Relaxed surfaces of CaIr2O6 (P-31m)

Miller indices refer to the conventional cell with roughly a = 5.2 Å, c = 4.9 Å. A slab's termination, or an adsorbate's site, needn't be the most stable one. Unless it was free, the lattice is the bulk crystal's, which may come from another functional.

A (0001) slab (6 Ca, 12 Ir and 36 O atoms), relaxed in r2SCAN:
54
Lattice="5.1441 0 0 0 9.1507 0 0 0 29.779" pbc="T T F"
O 2.17 -0.001 8.651
O 4.125 1.913 8.761
O 4.124 7.235 8.76
O 1.596 6.227 8.95
Ca 5.142 9.149 8.869
O 1.597 2.922 8.951
O 4.529 4.574 8.983
Ir 2.586 1.544 9.857
Ir 2.585 7.604 9.855
Ir 5.133 3.097 9.967
Ir 5.132 6.051 9.965
O 0.878 1.486 10.827
O 0.877 7.663 10.825
O 3.482 9.15 10.751
O 3.491 2.884 11.018
O 3.491 6.265 11.017
O 0.697 4.575 11.098
Ca 2.613 4.575 12.399
Ca 5.132 9.149 12.467
O 1.647 2.91 13.848
O 4.483 4.574 13.842
O 1.647 6.238 13.848
O 1.933 9.149 13.808
O 4.223 1.654 13.863
O 4.223 7.494 13.863
Ir 2.597 1.505 14.889
Ir 0.025 3.072 14.889
Ir 0.025 6.076 14.889
Ir 2.597 7.644 14.889
O 0.972 1.654 15.916
O 3.548 2.91 15.931
O 0.712 4.574 15.937
O 3.548 6.238 15.931
O 0.972 7.494 15.916
O 3.262 9.149 15.971
Ca 0.063 9.149 17.312
Ca 2.582 4.575 17.38
O 4.498 4.575 18.681
O 1.704 2.884 18.761
O 1.704 6.265 18.762
O 4.317 1.486 18.952
O 4.317 7.663 18.954
O 1.713 9.15 19.028
Ir 0.062 3.097 19.812
Ir 0.063 6.051 19.814
Ir 2.609 1.544 19.922
Ir 2.61 7.604 19.924
O 3.598 2.922 20.828
O 0.665 4.574 20.796
O 3.598 6.227 20.829
Ca 0.052 9.149 20.91
O 1.07 1.913 21.018
O 1.07 7.235 21.019
O 3.025 -0.001 21.128

A (0001) slab (6 Ca, 12 Ir and 36 O atoms, net moment 1.9 μB), relaxed in r2SCAN with the first 18 atoms held:
54
Lattice="5.1441 0 0 0 9.1507 0 0 0 28.3786" pbc="T T F"
O 1.9 0 12.43
O 4.472 4.575 12.43
O 4.205 1.657 12.456
O 1.633 2.918 12.456
O 1.633 6.233 12.456
O 4.205 7.493 12.456
Ir 2.58 1.504 13.489
Ir 0.008 3.071 13.489
Ir 0.008 6.08 13.489
Ir 2.58 7.646 13.489
O 3.261 0 14.549
O 0.956 1.657 14.522
O 3.528 2.918 14.522
O 0.689 4.575 14.549
O 3.528 6.233 14.522
O 0.956 7.493 14.522
Ca 0.017 0 15.949
Ca 2.589 4.575 15.949
O 2.011 0 7.556
O 4.148 1.78 7.577
O 1.576 2.795 7.577
O 4.583 4.575 7.556
O 1.576 6.356 7.577
O 4.148 7.37 7.577
Ir 2.565 1.504 8.565
Ir 5.137 3.071 8.565
Ir 5.137 6.079 8.565
Ir 2.565 7.647 8.565
O 0.944 1.705 9.636
O 3.516 2.87 9.636
O 3.516 6.281 9.636
O 0.944 7.445 9.636
O 3.192 0 9.663
O 0.62 4.575 9.663
Ca 0.005 0 11.001
Ca 2.578 4.575 11.001
O 1.706 0.016 17.589
O 4.304 1.489 17.603
O 1.732 3.087 17.603
O 4.278 4.559 17.589
O 1.84 6.026 17.605
O 4.412 7.7 17.605
Ir 0.06 6.096 18.537
Ir 2.632 7.63 18.537
Ir 2.563 1.519 18.552
Ir 5.135 3.057 18.552
Ca 2.616 4.676 19.516
Ca 0.044 9.05 19.516
O 3.001 0.014 19.714
O 1.03 1.86 19.696
O 3.602 2.715 19.696
O 0.429 4.561 19.714
O 3.74 6.562 19.73
O 1.168 7.164 19.73

A (0001) slab (6 Ca, 12 Ir and 36 O atoms, net moment 0.2 μB), relaxed in r2SCAN with the first 18 atoms held:
54
Lattice="5.1441 0 0 0 9.1507 0 0 0 28.3786" pbc="T T F"
O 1.9 0 12.43
O 4.472 4.575 12.43
O 4.205 1.657 12.456
O 1.633 2.918 12.456
O 1.633 6.233 12.456
O 4.205 7.493 12.456
Ir 2.58 1.504 13.489
Ir 0.008 3.071 13.489
Ir 0.008 6.08 13.489
Ir 2.58 7.646 13.489
O 3.261 0 14.549
O 0.956 1.657 14.522
O 3.528 2.918 14.522
O 0.689 4.575 14.549
O 3.528 6.233 14.522
O 0.956 7.493 14.522
Ca 0.017 0 15.949
Ca 2.589 4.575 15.949
O 2.005 0 7.559
O 4.146 1.78 7.577
O 1.574 2.795 7.577
O 4.577 4.575 7.559
O 1.574 6.355 7.577
O 4.146 7.371 7.577
Ir 2.562 1.505 8.566
Ir 5.134 3.071 8.566
Ir 5.134 6.08 8.566
Ir 2.562 7.646 8.566
O 0.941 1.707 9.637
O 3.513 2.869 9.637
O 3.513 6.282 9.637
O 0.941 7.444 9.637
O 3.195 0 9.659
O 0.622 4.575 9.659
Ca 0.004 0 11.004
Ca 2.576 4.575 11.004
O 1.653 0.004 17.624
O 4.339 1.492 17.597
O 1.767 3.083 17.597
O 4.225 4.571 17.624
O 1.78 6.07 17.591
O 4.352 7.656 17.591
Ir 2.58 1.527 18.559
Ir 0.008 3.048 18.559
Ir 0.019 6.1 18.554
Ir 2.591 7.626 18.554
Ca 2.603 4.588 19.488
Ca 0.031 9.138 19.488
O 2.975 0.002 19.713
O 1.065 1.919 19.729
O 3.637 2.656 19.729
O 0.402 4.573 19.713
O 3.656 6.513 19.728
O 1.084 7.213 19.728

A (10-12) slab (10 Ca, 20 Ir and 60 O atoms), relaxed in r2SCAN:
90
Lattice="10.2184 0 0 -0.2213 10.4951 0 0 0 26.0859" pbc="T T F"
O 2.752 6.19 7.588
O 2.888 0.965 7.701
O 3.476 3.557 7.826
O 3.548 8.819 7.892
O 0.497 2.168 8.632
O 5.464 5.685 8.638
O 0.334 7.262 8.583
Ir 2.045 7.72 8.554
Ir 2.235 2.492 8.67
Ca 5.32 7.869 8.845
O 5.478 0.606 8.856
Ir 3.539 5.145 8.955
Ir 3.428 10.4 9.065
O 1.876 4.305 9.544
O 7.115 8.975 9.512
O 1.742 9.503 9.47
O 7.086 3.583 9.66
O 3.312 7.005 9.841
Ca 10.142 0.02 9.893
Ca 10.059 5.264 9.891
O 3.123 1.608 10.047
O 7.951 6.211 10.15
O 8.062 1.004 10.223
Ir 6.274 5.186 10.342
Ir 6.2 10.491 10.413
O 4.502 4.383 10.498
O 4.474 9.536 10.555
O 9.417 8.554 11.019
O 9.434 3.342 11.077
Ir 7.613 7.885 11.127
Ir 7.633 2.641 11.22
O 5.818 6.944 11.159
O 5.969 1.622 11.474
O 0.728 0.956 11.821
O 0.665 6.209 11.815
O 6.926 4.307 12.012
O 6.939 9.505 11.975
Ca 3.947 2.658 12.051
Ca 3.799 7.829 12.073
O 1.735 3.528 12.469
O 1.649 8.774 12.454
Ir 0.061 2.579 12.7
Ir -0.02 7.829 12.685
O 8.382 7.14 12.82
O 8.477 1.891 12.889
O 3.257 0.669 13.197
O 3.13 5.915 13.267
Ir 1.314 5.225 13.402
Ir 1.233 10.476 13.386
O 9.863 4.281 13.633
O 9.777 9.527 13.618
Ca 7.713 5.226 14.013
Ca 7.565 10.397 14.035
O 4.573 3.55 14.112
O 4.586 8.748 14.074
O 0.787 1.603 14.265
O 0.628 6.846 14.273
O 5.765 0.938 14.613
O 5.694 6.11 14.927
Ir 3.879 10.414 14.866
Ir 3.899 5.17 14.96
O 2.078 9.713 15.01
O 2.096 4.5 15.068
O 7.038 3.519 15.532
O 7.01 8.671 15.588
Ir 5.313 2.564 15.673
Ir 5.238 7.869 15.744
O 3.672 1.556 15.863
O 3.561 6.844 15.937
O 8.611 0.952 16.039
Ca 1.591 2.539 16.193
O 8.2 6.049 16.245
Ca 1.454 7.791 16.195
O 4.426 9.472 16.426
O 9.636 8.749 16.542
O 9.771 3.552 16.616
O 4.398 4.08 16.574
Ir 8.085 2.655 17.022
Ir 7.974 7.91 17.131
O 6.256 1.954 17.23
Ca 6.192 5.186 17.242
Ir 9.499 0.067 17.415
O 6.049 7.37 17.448
O 1.018 0.391 17.454
Ir 9.468 5.335 17.532
O 0.961 5.794 17.504
O 7.965 4.236 18.195
O 8.037 9.497 18.259
O 8.846 1.595 18.385
O 8.76 6.865 18.498

A (10-11) slab (4 Ca, 8 Ir and 24 O atoms), relaxed in r2SCAN:
36
Lattice="5.1441 0 0 -2.5552 6.7184 0 0 0 27.402" pbc="T T F"
O 1.677 3.03 7.61
O 0.581 5.684 7.687
Ir 0.16 4.034 8.2
O -0.825 2.256 8.314
Ca 2.567 6.715 8.754
O -1.614 4.58 8.929
Ir 2.699 2.8 9.197
O 1.947 0.968 9.597
O 0.956 3.576 9.854
O 1.67 6.602 10.851
O 3.308 2.539 11.019
Ir 2.582 0.755 11.427
O -0.91 5.763 11.78
Ca 0.011 3.581 12.066
O 0.963 1.423 12.254
Ir 2.602 6.419 12.588
O 1.925 4.619 12.98
O 3.531 0.569 13.17
O -0.925 3.521 14.233
O -1.874 6.19 14.423
Ir 2.593 4.39 14.814
O 1.643 2.667 15.149
Ca 2.595 0.509 15.336
O 0.961 5.046 15.621
Ir 0.024 3.335 15.976
O 4.442 1.551 16.383
O 3.525 4.206 16.552
O 1.65 0.513 17.549
O 0.658 3.121 17.806
Ir -0.094 1.29 18.205
O 1.664 6.228 18.475
Ca 2.627 4.092 18.649
O 3.43 1.833 19.088
Ir 2.445 0.055 19.202
O -0.53 5.122 19.714
O 0.929 1.058 19.792

A (2-1-12) slab (12 Ca, 24 Ir and 72 O atoms), relaxed in r2SCAN:
108
Lattice="9.1507 0 0 0 14.2115 0 0 0 26.3951" pbc="T T F"
O 4.575 1.92 7.573
O 4.575 9.026 7.573
O 2.864 6.967 8.441
O 6.287 6.967 8.441
O 2.864 14.072 8.441
O 6.287 14.073 8.441
Ir 3.104 1.606 8.797
Ir 6.046 1.606 8.797
Ca 4.575 5.238 8.819
Ir 3.104 8.712 8.797
Ir 6.047 8.712 8.797
Ca 4.575 12.343 8.819
O 2.866 3.572 8.998
O 6.285 3.572 8.998
O 2.866 10.678 8.998
O 6.285 10.678 8.998
O 0 3.926 9.284
O 0 11.031 9.284
O 4.575 1.729 10.003
O 4.575 8.835 10.003
O 1.57 1.69 10.097
O 7.581 1.69 10.098
O 1.57 8.796 10.098
O 7.581 8.796 10.097
Ir 1.493 3.592 10.441
Ir 7.657 3.592 10.442
Ir 1.493 10.697 10.442
Ir 7.657 10.697 10.441
Ca 0 0.051 10.641
Ca 0 7.157 10.641
O 1.668 5.48 10.865
O 7.482 5.48 10.865
O 1.668 12.586 10.865
O 7.482 12.586 10.865
O 4.575 5.726 11.029
O 4.575 12.831 11.029
O 0 3.375 11.715
O 0 10.481 11.715
O 2.931 3.538 11.824
O 6.22 3.538 11.824
O 2.931 10.644 11.824
O 6.22 10.644 11.824
Ir 3.061 5.425 12.273
Ir 6.089 5.425 12.273
Ir 3.061 12.531 12.273
Ir 6.089 12.531 12.273
Ca 4.575 1.911 12.412
Ca 4.575 9.017 12.412
O 2.915 0.204 12.703
O 6.236 0.204 12.703
O 2.915 7.31 12.703
O 6.236 7.31 12.703
O 0 0.418 12.896
O 0 7.524 12.896
O 4.575 5.149 13.499
O 4.575 12.255 13.499
O 1.661 5.364 13.693
O 7.49 5.364 13.693
O 1.661 12.469 13.693
O 7.49 12.469 13.693
Ca 0 3.657 13.983
Ca 0 10.762 13.983
Ir 1.514 0.142 14.122
Ir 7.637 0.142 14.122
Ir 1.514 7.248 14.122
Ir 7.637 7.248 14.122
O 1.645 2.03 14.571
O 7.506 2.03 14.571
O 1.645 9.135 14.571
O 7.506 9.135 14.571
O 4.575 2.193 14.68
O 4.575 9.299 14.68
O 0 6.948 15.366
O 0 14.054 15.366
O 2.907 0.087 15.53
O 6.244 0.087 15.53
O 2.907 7.193 15.53
O 6.244 7.193 15.53
Ca 4.575 5.516 15.755
Ca 4.575 12.622 15.755
Ir 3.082 1.976 15.954
Ir 6.069 1.976 15.954
Ir 3.082 9.082 15.954
Ir 6.069 9.082 15.954
O 3.006 3.877 16.298
O 6.145 3.878 16.298
O 3.006 10.983 16.298
O 6.145 10.983 16.298
O 0 3.838 16.392
O 0 10.944 16.392
O 4.575 1.642 17.111
O 4.575 8.748 17.111
O 1.709 1.996 17.397
O 7.441 1.996 17.397
O 1.709 9.102 17.397
O 7.441 9.102 17.397
Ca 0 0.33 17.576
Ir 1.471 3.962 17.598
Ir 7.679 3.962 17.598
Ca 0 7.436 17.576
Ir 1.471 11.067 17.598
Ir 7.68 11.067 17.598
O 1.711 5.707 17.954
O 7.439 5.707 17.954
O 1.711 12.812 17.954
O 7.439 12.812 17.954
O 0 3.648 18.823
O 0 10.754 18.823
